Relaxed structures: FeTa on amorphous HfO2

The learned potential PET-MAD made the oxide and the electrode by melting and quenching. DFT then relaxed the atoms toward forces of 0.1 eV/Å.

A periodic stack of oxide and electrode (Fe41Hf42O84Ta40), relaxed in r2SCAN:
207
Lattice="10.5 0 0 0 10.5 0 0 0 25.5246" pbc="T T T"
Hf 3.577 5.488 0.116
Hf 5.159 0.014 0.383
Hf 6.594 6.848 0.881
O 6.607 9.046 0.882
O 0.956 2.046 0.965
O 10.405 7.564 1.166
O 0.316 4.507 1.479
O 5.213 5.488 1.484
O 8.677 0.566 1.65
O 3.071 4.07 1.604
O 2.772 6.686 1.673
O 4.209 9.337 1.83
O 1.498 9.848 1.828
Hf 9.961 9.404 2.016
O 5.626 1.018 2.128
O 8.308 6.318 2.111
Hf 10.266 6.062 2.531
Hf 1.542 3.156 2.572
O 6.185 7.399 2.808
Hf 2.723 8.457 2.925
Hf 6.207 9.384 2.997
Hf 3.938 5.292 3.058
O 8.364 8.746 3.208
Hf 8.598 1.667 3.463
O 2.45 1.626 3.615
O 10.31 2.825 3.584
O 0.803 7.531 3.583
O 10.077 0.014 3.714
Hf 4.47 1.587 3.665
O 4.859 3.611 3.77
O 2.115 4.621 3.991
O 3.908 7.131 3.99
Hf 7.772 6.863 4.093
O 7.216 0.355 4.246
O 7.674 3.249 4.238
O 9.327 5.381 4.221
O 4.705 10.154 4.266
O 2.066 9.383 4.823
O 6.297 5.805 4.979
Hf 0.931 0.873 5.058
O 6.602 8.498 5.097
Hf 8.63 9.655 5.245
O 9.297 1.516 5.432
O 5.309 1.853 5.537
Hf 9.488 3.72 5.481
Hf 6.128 3.843 5.538
O 9.198 7.703 5.457
Hf 0.798 7.895 5.715
Hf 4.728 6.943 5.881
O 0.893 2.843 5.962
O 2.478 6.657 5.959
Hf 2.167 4.571 6.149
O 10.456 9.779 6.095
Hf 5.741 10.3 6.124
O 4.279 4.797 6.175
O 0.14 5.24 6.503
O 4.481 8.792 6.684
O 7.859 3.856 6.766
Fe 2.88 10.111 6.896
O 7.642 10.118 6.976
Ta 4.13 2.158 7.307
Fe 0.637 10.289 7.72
Ta 1.411 2.086 7.86
Fe 2.482 6.729 7.851
Fe 7.69 5.49 8.063
Ta 4.616 5.131 8.394
Ta 6.737 3.052 8.464
Ta 0.309 5.667 8.494
Ta 4.206 8.213 8.695
Ta 7.552 0.278 8.884
Fe 5.224 0.717 8.9
Fe 2.273 4.147 9
Ta 9.043 7.794 9.035
Ta 1.315 8.469 9.101
Fe 6.578 7.201 9.303
Ta 2.892 0.272 9.467
Fe 10.444 3.122 9.571
Fe 4.134 2.753 9.656
Ta 10.161 0.292 9.954
Fe 6.252 4.681 10.225
Fe 8.325 2.549 10.344
Ta 8.661 5.101 10.437
Ta 2.567 6.274 10.376
Fe 7.988 9.185 10.644
Fe 1.819 2.292 10.746
Fe 4.992 6.576 10.805
Ta 5.509 9.34 10.891
Fe 6.029 2.426 11.111
Fe 0.74 4.566 11.249
Ta 10.491 7.296 11.375
Fe 3.069 8.532 11.391
Fe 4.161 0.962 11.59
Ta 3.67 3.993 11.682
Fe 7.637 0.777 11.781
Ta 7.469 7.191 11.957
Ta 1.511 10.395 11.959
Ta 10.075 2.119 12.292
Ta 9.442 9.54 12.745
Ta 6.206 4.815 12.81
Fe 1.788 6.009 12.914
Fe 2.594 2.008 13.034
Ta 4.497 7.186 13.082
Fe 7.726 2.763 13.218
Ta 9.204 4.997 13.293
Ta 6.481 9.671 13.492
Fe 3.675 10.073 13.547
Fe 1.087 3.658 13.56
Ta 5.303 2.086 13.657
Ta 1.452 8.319 13.871
Fe 8.567 0.805 14.234
Fe 9.613 7.248 14.202
Ta 3.496 4.463 14.364
Ta 0.764 0.8 14.744
Ta 7.058 6.902 14.838
Fe 3.297 1.518 15.13
Fe 7.001 4.16 15.128
Fe 0.873 5.446 15.054
Fe 4.98 8.385 15.139
Fe 9.581 3.048 15.228
Fe 9.573 9.263 15.342
Fe 2.888 6.9 15.438
Fe 7.083 1.762 15.635
Fe 5.021 5.857 15.734
Fe 5.15 0.297 15.865
Fe 1.817 3.215 15.994
Fe 8.851 5.602 16.007
Fe 7.043 9.43 16.028
Ta 2.891 9.344 16.072
Ta 4.987 3.093 16.421
Ta 0.695 7.439 16.633
Ta 8.884 0.538 16.895
Fe 0.693 10 16.945
Ta 3.05 5.039 17.235
Ta 8.505 7.663 17.218
Fe 0.192 2.121 17.256
Ta 8.055 3.393 17.316
Ta 0.101 4.735 17.393
Ta 2.636 1.197 17.463
Ta 5.019 7.959 17.481
Ta 6.434 5.63 17.635
O 4.743 1.364 17.864
Hf 6.375 0.272 18.551
O 8.365 0.07 18.86
O 7.714 7.077 19.077
Hf 4.668 3.002 19.194
O 5.549 9.052 19.176
O 5.174 6.498 19.305
O 3.136 4.519 19.351
O 0.341 4.967 19.397
Hf 1.331 3.188 19.5
O 2.952 1.776 19.639
Hf 10.25 10.344 19.603
O 6.517 2.043 19.655
Hf 9.349 6.176 20.039
O 1.667 9.755 20.082
O 10.439 1.804 20.159
O 8.379 4.416 20.263
O 9.915 8.309 20.416
Hf 6.391 7.77 20.601
O 5.449 4.189 20.662
Hf 4.059 5.627 20.903
Hf 3.115 0.285 21.164
Hf 7.144 3.273 21.188
Hf 1.308 8.098 21.236
O 5.019 0.381 21.252
O 2.222 6.345 21.28
O 7.17 9.442 21.456
O 1.144 3.401 21.575
O 9.924 0.002 21.734
O 7.948 6.934 21.75
O 10.315 6.105 21.909
O 4.97 7.156 21.963
O 3.013 8.937 22.024
Hf 10.187 1.976 22.201
O 8.098 1.859 22.305
O 3.446 4.385 22.439
Hf 8.928 8.815 22.426
O 2.508 1.324 22.685
Hf 6.388 0.409 22.79
Hf 1.375 5.008 22.759
O 5.556 2.375 22.948
O 7.201 4.435 22.878
O 0.501 8.523 22.945
O 9.869 3.848 23.245
Hf 8.736 5.735 23.385
Hf 3.63 2.738 23.649
Hf 3.888 8.114 23.674
O 8.054 10.066 23.75
O 5.121 9.723 23.94
O 2.441 6.561 24.122
O 9.02 7.605 24.124
O 0.067 1.482 24.218
O 2.016 3.818 24.479
Hf 6.723 3.495 24.567
O 0.1 5.661 24.561
Hf 0.569 7.684 24.79
O 2.345 9.031 24.815
O 4.798 3.919 24.938
O 6.61 1.275 24.957
O 4.939 6.983 25.006
O 7.469 5.405 25.125
Hf 8.711 0.806 25.179
Hf 0.055 3.526 25.217
O 3.494 1.159 25.291
O 8.59 2.864 25.436
Hf 1.608 0.324 25.507
O 10.222 9.799 25.492

A periodic stack of oxide and electrode (Fe41Hf42O84Ta40), relaxed in r2SCAN:
207
Lattice="10.5 0 0 0 10.5 0 0 0 25.7042" pbc="T T T"
O 6.546 9.217 0.144
Hf 4.945 3.661 0.226
O 9.298 8.451 0.427
O 4.315 1.553 0.533
O 6.674 2.715 0.53
Hf 6.354 0.707 0.652
O 3.787 9.215 0.707
Hf 2.334 7.741 0.777
O 0.909 6.114 0.915
O 1.61 1.065 1.06
O 3.225 3.934 1.357
Hf 10.104 1.662 1.588
O 6.822 6.956 1.604
O 3.843 6.828 1.795
Hf 5.356 8.381 1.773
O 7.962 1.203 1.931
O 9.163 3.598 1.909
O 5.585 4.424 2.068
Hf 2.827 2.125 2.184
O 1.448 8.77 2.221
O 5.889 10.232 2.366
Hf 0.035 4.995 2.528
Hf 9.918 8.634 2.471
Hf 7.212 3.249 2.569
O 0.984 2.929 2.732
O 9.371 6.612 2.723
O 10.087 0.163 2.832
Hf 3.853 5.15 2.916
O 3.334 0.512 3.239
O 8.035 8.844 3.234
O 6.005 1.971 3.607
O 1.881 5.381 3.622
Hf 7.436 6.847 3.73
O 5.573 7.854 3.747
Hf 7.457 0.266 3.788
O 7.484 4.754 3.903
O 3.305 3 4.033
Hf 1.886 9.885 4.186
O 0.212 8.663 4.418
O 10.24 4.535 4.48
O 2.853 8.062 4.482
O 8.439 2.112 4.62
O 4.255 5.588 4.769
O 1.087 1.226 4.949
Hf 1.353 3.264 4.885
Hf 4.523 1.418 4.96
O 5.946 10.308 5.167
O 8.566 6.773 5.359
Hf 4.653 8.602 5.447
Hf 2.309 6.404 5.479
O 8.471 10.009 5.501
Hf 8.605 3.994 5.584
O 3.375 10.251 5.599
Hf 9.738 1.012 6.112
O 5.019 2.981 6.151
Hf 9.674 8.305 6.152
O 10.375 2.988 6.357
O 2.334 4.424 6.369
O 0.674 6.86 6.532
O 7.027 4.853 6.571
Hf 5.011 5.109 6.64
O 3.758 7.128 6.763
Fe 7.163 7.015 6.891
O 0.262 9.955 6.899
Ta 6.989 9.676 7.078
Ta 5.14 2.398 8.092
Ta 10.316 6.229 8.263
Ta 5.045 7.74 8.339
Ta 9.982 3.048 8.382
Ta 2.468 3.755 8.378
Fe 2.627 0.91 8.528
Ta 7.578 4.451 8.527
Fe 8.541 8.088 8.556
Fe 5.053 10.464 8.61
Ta 7.787 1.214 8.682
Ta 10.162 10.113 8.858
Ta 4.842 4.786 9.485
Fe 6.999 6.721 9.576
Fe 0.67 4.605 9.829
Ta 2.555 6.55 9.893
Fe 1.846 9.453 9.879
Fe 6.521 2.717 10.248
Fe 0.376 7.646 10.248
Fe 6.548 9.205 10.191
Fe 3.767 2.046 10.267
Fe 4.074 9.324 10.391
Ta 1.006 1.761 10.498
Fe 8.95 3.189 10.658
Ta 9.166 5.833 10.753
Fe 4.828 7.048 10.767
Fe 8.739 8.678 10.817
Fe 8.637 0.783 10.986
Fe 2.642 4.206 11.031
Fe 6.916 4.904 11.27
Ta 5.635 0.79 11.581
Fe 0.194 9.837 11.617
Ta 4.954 3.82 12.056
Fe 2.441 8.027 12.071
Ta 6.995 7.213 12.307
Fe 0.041 3.679 12.372
Ta 1.285 5.809 12.449
Ta 2.693 10.459 12.423
Fe 5.046 8.918 12.512
Fe 9.743 7.532 12.59
Ta 7.622 2.667 12.696
Ta 2.606 2.588 12.858
Fe 8.641 5.196 13.035
Ta 8.014 9.888 13.102
Ta 4.26 6.499 13.189
Ta 10.341 1.334 13.376
Fe 5.28 2.521 13.972
Ta 0.705 8.895 14.017
Ta 5.105 0.209 14.4
Fe 10.244 6.02 14.511
Fe 3.636 4.301 14.581
Fe 8.327 7.337 14.582
Fe 5.974 8.134 14.63
Fe 3.467 8.779 14.631
Fe 9.21 3.595 14.661
Fe 1.216 3.752 14.657
Ta 6.516 4.816 14.688
Ta 2.097 0.861 15.112
Ta 7.68 1.437 15.141
Ta 2.096 6.588 15.23
Fe 9.955 10.271 15.592
Fe 7.755 9.348 15.698
Fe 4.737 6.441 15.776
Fe 10.349 2.116 16.177
Ta 4.991 2.593 16.371
Fe 8.313 5.614 16.377
Fe 1.778 8.832 16.458
Ta 0.083 4.82 16.664
Ta 10.042 7.908 16.695
Fe 3.238 4.976 16.816
Ta 6.872 7.412 16.991
Fe 3.527 0.328 17.053
Ta 7.964 3.321 17.064
Ta 6.038 10.354 17.079
Ta 2.097 2.852 17.274
Fe 8.745 0.21 17.506
Ta 3.934 8.101 17.52
Ta 0.94 0.099 17.709
Ta 5.6 4.98 17.787
Ta 1.693 6.377 18.054
O 8.933 2.059 18.549
O 7.005 0.039 18.849
Hf 8.589 5.751 18.981
O 7.251 4.12 19.099
O 1.873 2.674 19.293
O 4.442 8.006 19.501
Hf 3.521 1.459 19.627
Hf 7.173 1.931 19.627
O 5.207 2.576 19.613
O 7.265 7.189 19.643
O 4.807 5.325 19.675
O 0.625 0.365 19.765
O 1.815 5.557 19.904
Hf 10.412 2.423 20.038
O 9.927 4.425 20.029
Hf 5.604 9.552 20.066
O 9.761 7.149 20.319
Hf 3.454 6.649 20.521
O 3.903 10.347 20.627
Hf 0.185 9.099 20.665
O 8.655 2.018 21.033
Hf 5.089 3.978 21.114
O 6.411 0.711 21.183
O 8.851 9.286 21.199
Hf 0.319 5.74 21.28
O 1.611 7.594 21.328
O 3.597 2.574 21.517
Hf 7.928 7.567 21.521
O 6.218 8.669 21.842
O 0.634 2.61 22.026
O 3.554 5.042 21.991
O 8.796 5.758 22.216
O 6.515 3.195 22.303
O 6.083 5.686 22.282
O 3.946 7.533 22.401
O 0.779 9.673 22.572
Hf 7.508 1.408 22.67
Hf 2.427 3.345 22.87
O 1.132 5.017 23.003
O 9.163 0.455 23.25
Hf 2.201 8.301 23.203
Hf 7.54 4.675 23.39
O 8.565 2.966 23.715
Hf 4.496 5.949 23.672
O 8.073 8.351 23.718
Hf 5.653 9.165 23.692
O 3.726 9.765 23.746
O 0.247 7.422 23.756
Hf 10.353 2.048 23.929
O 2.025 1.701 24.067
O 6.334 0.578 24.191
Hf 9.887 9.322 24.242
O 3.717 4.055 24.326
O 2.778 6.832 24.636
O 5.665 7.386 24.591
O 6.056 4.943 24.814
Hf 0.248 5.586 24.765
O 8.722 5.708 24.935
O 1.475 9.224 25.098
O 0.289 3.596 25.161
Hf 2.802 0.29 25.281
O 9.941 0.743 25.505
Hf 7.658 7.359 25.524

A periodic stack of oxide and electrode (Fe41Hf42O84Ta40), relaxed in r2SCAN:
207
Lattice="10.5 0 0 0 10.5 0 0 0 25.1891" pbc="T T T"
O 6.171 1.05 0.233
Hf 1.323 4.264 0.466
Hf 5.966 9.585 0.729
O 7.102 7.961 1.147
O 2.1 8.617 1.125
Hf 10.031 1.204 1.172
O 8.093 2.48 1.175
O 7.083 5.371 1.334
O 9.556 6.243 1.348
O 3.723 0.187 1.427
O 10.304 3.402 1.365
O 1.764 6.039 1.437
O 4.792 2.741 1.583
O 4.35 6.452 1.603
O 2.529 3.764 2.046
O 9.986 9.351 1.998
Hf 0.394 7.584 2.055
Hf 8.553 4.267 2.224
O 7.179 10.363 2.248
O 1.364 1.303 2.265
Hf 6.448 1.727 2.274
O 5.174 8.72 2.633
Hf 6.194 6.878 2.657
Hf 3.287 9.173 2.745
Hf 3.268 1.993 2.867
Hf 3.206 5.472 3.007
O 9.478 1.071 3.104
O 2.225 7.49 3.379
O 7.234 3.093 3.537
Hf 8.58 9.683 3.566
O 5.023 1.13 3.657
O 9.702 4.788 3.784
O 7.28 5.472 3.846
O 10.203 7.447 3.939
O 7.63 7.932 3.874
O 4.238 3.697 4.057
O 2.612 10.46 4.056
Hf 0.75 0.891 4.178
O 4.876 6.209 4.185
O 1.9 2.626 4.519
Hf 6.006 4.237 4.842
O 2.067 5.23 4.768
O 7.438 0.376 4.875
Hf 8.651 6.46 5.01
O 10.173 9.845 5.05
Hf 1.308 7.105 5.208
Hf 0.229 3.969 5.268
O 10.127 2.071 5.365
Hf 5.469 0.497 5.579
O 3.062 7.794 5.892
Hf 8.246 1.877 6.037
O 10.397 5.878 6.02
O 3.747 1.565 6.085
O 6.253 2.539 6.094
Hf 3.193 3.49 6.061
O 5.446 9.066 6.135
O 8.732 3.96 6.334
O 7.017 6.64 6.313
Hf 4.931 7.072 6.334
O 4.733 4.875 6.406
O 1.438 3.905 6.927
Ta 10.06 9.415 7.024
Fe 10.198 7.021 7.504
Ta 2.424 8.508 7.704
Fe 7.796 10.196 7.84
Ta 7.905 7.54 7.922
Ta 3.401 1.02 8.008
Ta 5.237 9.532 8.233
Fe 9.349 1.262 8.383
Ta 6.126 1.924 8.385
Ta 9.056 3.717 8.377
Fe 4.774 5.068 8.359
Ta 1.233 2.674 8.495
Fe 1.094 0.021 8.682
Fe 4.215 7.313 8.996
Fe 0.728 7.932 9.384
Ta 2.297 5.76 9.516
Ta 6.834 4.563 9.718
Fe 9.598 9.752 9.691
Ta 3.835 3.335 9.928
Ta 9.55 5.936 9.867
Fe 3.102 9.471 9.915
Fe 6.995 7.182 10.145
Ta 7.227 9.667 10.216
Fe 4.812 0.874 10.422
Fe 2.222 1.129 10.507
Fe 10.241 1.409 10.555
Ta 7.719 1.836 10.623
Ta 0.926 3.591 11.027
Fe 5.053 8.804 11.022
Fe 8.832 3.926 11.107
Ta 5.005 6.048 11.092
Fe 9.074 7.925 11.189
Fe 0.917 6.644 11.448
Fe 3.011 7.593 11.381
Ta 0.848 9.287 11.597
Ta 5.864 3.356 12.198
Fe 3.392 2.156 12.27
Ta 3.044 4.836 12.406
Fe 7.06 8.205 12.45
Ta 7.663 5.633 12.461
Ta 6.009 0.304 12.644
Fe 0.979 1.231 12.583
Ta 3.275 10.105 12.624
Ta 8.913 10.435 12.613
Ta 9.11 2.812 13.248
Ta 0.125 5.235 13.151
Fe 1.656 3.139 13.718
Ta 4.887 8.039 13.657
Ta 9.467 7.855 13.797
Fe 5.053 5.29 13.862
Ta 2.005 7.374 13.852
Fe 0.937 9.778 14.158
Fe 7.264 1.348 14.525
Ta 4.256 2.819 14.542
Fe 7.125 9.273 14.635
Fe 2.49 1.07 14.659
Fe 0.155 1.549 14.768
Fe 8.753 5.602 14.829
Fe 6.864 6.856 14.847
Ta 6.975 3.983 15.015
Fe 2.498 4.928 15.028
Fe 5.119 0.033 15.101
Fe 0.063 3.896 15.315
Ta 9.273 10.087 15.521
Ta 3.064 9.208 15.645
Fe 0.353 6.187 15.688
Fe 4.462 6.545 15.743
Fe 0.636 8.392 16.263
Fe 5.864 1.969 16.445
Ta 8.977 2.179 16.467
Fe 3.672 1.131 16.754
Ta 1.806 3.037 16.792
Ta 8.666 7.744 16.765
Ta 5.573 8.375 16.752
Fe 7.1 0.021 16.901
Ta 1.049 0.305 16.873
Ta 4.594 4.371 16.853
Ta 2.373 6.676 16.892
Fe 6.806 5.892 17.12
Ta 9.307 4.872 17.274
Fe 7.287 3.428 17.58
O 5.101 8.156 18.715
O 1.579 3.535 18.837
O 1.885 6.742 18.84
O 9.069 8.098 18.822
Hf 0.576 8.392 18.813
O 4.468 4.175 18.879
O 0.813 10.373 18.911
Hf 5.014 2.246 19.05
O 9.802 5.107 19.24
O 6.883 6.308 19.157
O 6.97 2.872 19.335
Hf 0.822 1.74 19.585
Hf 7.218 8.344 19.686
O 6.493 10.31 19.708
Hf 4.83 6.057 19.772
O 3.596 0.914 19.869
Hf 1.268 5.177 19.93
Hf 7.882 4.652 19.971
Hf 4.337 9.516 20.081
O 9.492 1.692 20.198
O 2.465 8.861 20.378
Hf 7.538 1.425 20.774
O 3.118 5.461 20.843
O 5.383 7.704 21.001
O 5.53 1.887 21.106
O 5.953 5.016 21.064
O 0.425 7.308 21.323
O 1.754 2.124 21.385
O 7.947 8.747 21.477
O 8.473 5.834 21.558
O 7.905 3.303 21.668
O 0.799 4.679 21.829
Hf 3.774 1.449 22.012
Hf 1.381 8.936 22.066
O 4.591 9.876 22.053
O 10.328 10.221 22.392
O 7.632 0.766 22.65
O 4.047 3.379 22.699
Hf 10.072 6.079 22.746
O 2.268 0.168 22.788
Hf 2.715 4.85 22.796
Hf 7.035 4.806 22.755
Hf 5.299 8.077 22.995
Hf 0.684 1.618 23.13
O 3.785 6.644 23.195
Hf 8.576 9.484 23.209
O 6.487 6.524 23.72
O 9.362 7.702 23.918
O 1.971 8.392 23.859
O 9.632 2.422 24.003
O 1.765 3.132 24.03
O 8.732 5.081 24.012
O 6.712 9.117 24.047
O 3.943 1.232 24.132
O 6.381 3.434 24.14
O 1.26 5.803 24.127
Hf 7.761 1.875 24.325
Hf 4.547 3.014 24.773
Hf 2.707 10.146 24.808
O 3.473 4.769 24.885
O 4.351 8.642 24.872
O 8.778 0.174 24.995
O 0.997 0.667 24.965
Hf 3.033 6.92 25.118
Hf 8.042 6.642 25.161

A periodic stack of oxide and electrode (Fe41Hf42O84Ta40), relaxed in r2SCAN:
207
Lattice="10.5 0 0 0 10.5 0 0 0 25.0488" pbc="T T T"
Hf 5.53 4.302 0.048
O 8.947 8.392 0.026
O 9.737 0.32 0.2
O 4.708 0.156 0.37
Hf 3.571 6.955 0.415
Hf 7.472 6.96 0.42
O 9.354 5.963 0.943
Hf 3.649 1.694 1.125
O 5.596 7.542 1.095
O 7.166 10.312 1.138
O 8.936 2.763 1.249
O 0.729 8.874 1.191
O 1.903 0.675 1.261
O 1.782 6.376 1.41
O 6.904 5.147 1.506
O 4.264 5.174 1.518
O 3.38 8.562 1.709
Hf 9.264 9.443 1.845
Hf 7.291 1.811 1.91
Hf 5.293 9.389 1.874
O 5.358 2.62 2.172
Hf 9.111 4.545 2.286
O 0.496 3.868 2.447
O 8.082 7.865 2.433
Hf 2.383 4.891 2.57
O 2.882 2.887 2.756
Hf 1.95 9.618 2.827
O 3.912 0.343 2.895
O 8.796 0.592 2.858
Hf 5.667 4.811 3.194
O 7.531 3.615 3.352
O 10.478 9.059 3.539
O 3.858 5.803 3.843
O 5.65 9.042 3.832
O 1.202 0.713 3.947
O 9.437 5.793 3.905
Hf 1.107 2.7 4.175
O 6.433 6.407 4.171
O 6.524 1.3 4.251
Hf 4.422 1.761 4.308
O 1.637 4.738 4.413
Hf 8.191 7.37 4.365
O 9.582 2.317 4.527
O 2.719 8.457 4.503
Hf 9.723 0.207 4.694
O 5.21 3.651 4.821
Hf 4.641 7.566 4.811
O 8.191 9.284 4.851
O 2.875 2.57 5.303
Hf 7.711 2.75 5.287
Hf 10.288 5.268 5.75
Hf 6.553 10.206 5.748
O 4.555 0.395 5.867
Hf 3.322 4.534 5.87
O 8.301 4.608 6.046
Hf 1.38 8.14 6.046
O 0.534 3.415 6.122
O 9.801 7.312 6.085
O 8.338 0.867 6.246
O 1.702 6.092 6.245
O 4.619 6.081 6.219
O 0.348 9.91 6.238
O 5.863 8.312 6.314
Fe 7.462 1.993 7.826
Ta 1.226 0.062 7.948
Ta 4.138 0.156 7.891
Ta 0.684 2.933 8.005
Ta 7.728 4.414 8.014
Ta 4.834 6.782 8.049
Fe 6.836 8.575 8.011
Fe 5.207 2.715 8.223
Ta 8.975 0.117 8.284
Ta 1.668 5.834 8.257
Ta 9.584 7.56 8.262
Fe 3.444 4.198 8.544
Ta 2.513 8.327 8.85
Fe 6.451 0.234 9.066
Fe 2.827 1.993 9.052
Fe 7.469 6.631 9.131
Fe 9.8 5.22 9.291
Fe 9.154 2.721 9.472
Fe 5.676 4.871 9.539
Fe 0.56 1.285 10.079
Fe 7.791 8.973 10.175
Ta 4.981 8.823 10.259
Fe 2.537 10.392 10.348
Ta 6.62 2.554 10.376
Ta 0.078 9.204 10.396
Fe 4.594 1.044 10.451
Ta 1.551 3.908 10.464
Ta 3.56 6.11 10.54
Fe 0.845 6.724 10.534
Fe 4.109 3.409 10.754
Fe 8.805 0.665 10.939
Fe 6.197 6.691 11.042
Ta 7.933 4.765 11.123
Fe 8.907 7.15 11.14
Fe 2.348 8.385 11.6
Fe 2.495 1.809 11.744
Ta 6.625 0.161 12.048
Ta 10.011 2.607 11.95
Ta 10.343 5.233 12.325
Fe 6.636 8.358 12.512
Fe 8.841 9.251 12.476
Fe 2.237 6.232 12.615
Fe 4.874 2.206 12.734
Ta 5.407 4.8 12.703
Fe 4.418 7.34 12.679
Ta 3.886 10.13 12.701
Ta 0.879 0.111 12.778
Fe 7.299 2.599 12.851
Ta 2.671 3.849 13.186
Ta 0.204 7.747 13.206
Fe 8.894 0.939 13.619
Ta 7.819 6.451 13.661
Fe 0.697 2.622 14.214
Fe 2.422 8.689 14.24
Fe 3.099 1.414 14.369
Ta 9.042 3.851 14.446
Ta 5.345 8.471 14.719
Ta 5.766 0.939 14.801
Fe 6.668 3.65 14.818
Ta 0.814 5.277 14.935
Ta 3.36 6.195 14.931
Fe 10.288 9.49 14.865
Ta 7.91 9.24 14.959
Fe 4.434 3.403 15.106
Fe 5.774 5.911 15.093
Fe 9.315 7.073 15.561
Ta 1.111 0.728 15.701
Fe 3.531 9.947 15.94
Ta 8.505 1.41 16.044
Fe 2.353 3.259 15.995
Ta 1.088 8.159 16.435
Fe 6.99 7.22 16.677
Fe 6.037 2.383 16.755
Ta 7.92 4.308 17.042
Fe 10.119 5.518 16.987
Ta 0.1 3.086 17.107
Ta 5.038 4.928 17.134
Ta 6.117 9.871 17.151
Ta 4.245 7.716 17.281
Ta 3.793 1.474 17.381
Ta 2.078 5.373 17.408
O 0.524 8.804 18.286
Hf 0.07 0.283 18.5
Hf 7.481 1.695 18.907
O 5.462 2.152 18.899
O 7.878 3.711 18.941
O 0.353 2.392 18.955
Hf 10.445 7.076 19.258
O 3.951 7.969 19.256
O 6.343 10.02 19.264
O 3.18 0.976 19.365
O 1.825 6.003 19.418
O 8.446 7.512 19.538
O 8.846 0.161 19.613
O 3.107 3.971 19.627
Hf 3.916 5.94 19.759
O 5.534 4.741 19.869
Hf 7.563 5.496 19.967
Hf 4.326 9.848 19.951
Hf 1.046 4.004 20.074
O 9.758 5.339 20.28
O 0.696 0.361 20.512
Hf 4.514 2.827 20.587
Hf 7.431 8.87 20.612
O 7.57 1.839 21.039
O 0.567 7.819 20.962
O 6.696 6.949 21.183
O 4.401 0.894 21.524
Hf 9.505 1.032 21.452
O 10.279 2.968 21.478
O 2.889 9.355 21.503
O 5.538 9.043 21.598
Hf 2.212 0.84 21.725
O 7.769 4.497 21.684
O 3.785 6.584 21.674
O 2.612 2.851 21.778
O 1.339 5.145 21.9
O 8.566 9.634 22.086
Hf 1.996 7.555 22.187
Hf 9.712 4.843 22.34
O 5.281 3.416 22.392
Hf 7.142 2.777 22.809
Hf 5.513 7.008 22.822
O 0.551 0.944 23.06
O 8.669 1.405 23.328
Hf 2.602 4.306 23.334
Hf 4.707 10.129 23.255
O 6.39 0.626 23.371
O 9.823 6.466 23.399
O 2.878 0.453 23.694
O 1.059 8.582 23.678
O 8.794 3.783 23.804
O 4.024 8.194 23.848
O 6.686 8.385 23.904
O 4.311 5.546 23.97
O 6.708 5.747 24.046
O 2.022 6.316 24.038
Hf 7.954 10.028 24.011
O 1.027 3.592 24.289
Hf 9.952 2.408 24.571
Hf 1.176 10.274 24.634
O 3.714 3.178 24.83
O 6.662 2.674 24.972
Hf 0.29 7.072 24.991
